Relaxed structures: Gd on ZnS(001)

The contact is strained to fit the semiconductor's face, in one or more orientations, and the learned potential PET-MAD chose the terminations. DFT then relaxed each cell, with the semiconductor's middle held.

A periodic cell with two interfaces (Gd27S40Zn32), relaxed in r2SCAN:
99
Lattice="3.8099 3.8099 0 -7.6198 7.6198 0 3.6191 -5.0649 37.9399" pbc="T T T"
S 0 1.905 0.673
S -3.81 5.715 0.673
S 0 5.715 0.673
S -3.81 9.525 0.673
Zn -1.905 1.905 2.021
Zn 1.905 1.905 2.021
Zn -5.715 5.715 2.021
Zn -1.905 5.715 2.021
S -1.905 3.81 3.368
S 1.905 3.81 3.368
S -5.715 7.62 3.368
S -1.905 7.62 3.368
Zn 0 0 4.715
Zn -3.81 3.81 4.715
Zn 0 3.81 4.715
Zn -3.81 7.62 4.715
S -3.839 9.52 5.999
S -0.021 1.927 6.051
S -3.751 5.7 6.08
S 0.01 5.718 6.11
Zn -5.74 5.634 7.286
Zn 1.905 2.016 7.362
Zn -1.887 1.903 7.455
Zn -1.865 5.717 7.513
S 1.787 -0.002 8.458
S 2.036 3.821 8.84
S -1.949 7.699 8.836
S -1.777 3.767 8.868
Zn -4.089 7.027 9.834
Gd 0.31 -0.174 10.719
Gd -3.732 4.138 10.722
Gd 0.217 3.7 10.874
S 2.594 1.471 11.4
S -1.399 5.702 11.684
Zn -1.319 1.571 12.581
Gd -3.371 7.29 12.684
S -4.747 4.889 13.279
S 0.268 -0.072 13.55
Gd 1.798 2.194 13.924
Gd 0.004 6.039 14.07
Zn -0.956 3.378 14.353
S 3.561 0.247 15.37
Gd 1.403 -1.461 15.523
Gd -3.056 5.175 15.506
Gd -1.021 0.968 15.939
Zn -3.097 2.805 17.075
Gd -0.353 4.008 17.404
Gd 2.255 1.672 17.506
Gd -2.226 7.109 17.854
S 3.604 0.594 19.517
Gd -0.926 1.248 19.533
Gd 1.705 -1.304 19.662
Gd -3.238 3.928 19.752
Gd -0.166 4.518 21.056
Gd 2.182 1.986 21.331
Gd -2.59 6.956 21.426
Gd 0.357 0.026 22.936
Gd -2.052 2.582 22.929
Gd -4.582 5.106 23.061
Gd 3.586 0.639 24.752
Gd 1.063 3.202 24.89
Gd -1.425 5.759 24.929
S 1.624 -1.204 24.978
S -0.869 1.317 25.102
S -3.263 3.785 25.124
Gd 2.853 -2.52 26.95
S 4.779 -0.608 26.94
S 2.16 1.734 26.983
S -0.087 4.482 27.176
Gd -2.065 2.652 27.407
Zn 0.211 0.809 27.76
S 1.158 -1.225 28.551
Zn 1.988 3.646 28.565
Gd 3.365 0.346 29.16
Zn -3.096 4.82 29.482
S -2.069 2.785 30.362
Zn 2.06 -2.169 30.516
S 5.609 -0.776 30.54
S 1.823 2.366 30.488
Zn -0.175 2.56 31.774
Zn -0.055 6.367 31.842
Zn 3.833 2.568 31.858
Zn 3.694 -1.237 31.958
S 3.619 -3.16 33.225
S -0.191 0.65 33.225
S 3.619 0.65 33.225
S -0.191 4.46 33.225
Zn 1.714 0.65 34.572
Zn 5.524 0.65 34.572
Zn -2.096 4.46 34.572
Zn 1.714 4.46 34.572
S 1.714 -1.255 35.919
S 5.524 -1.255 35.919
S -2.096 2.555 35.919
S 1.714 2.555 35.919
Zn 3.619 -1.255 37.266
Zn -0.191 2.555 37.266
Zn 3.619 2.555 37.266
Zn -0.191 6.365 37.266
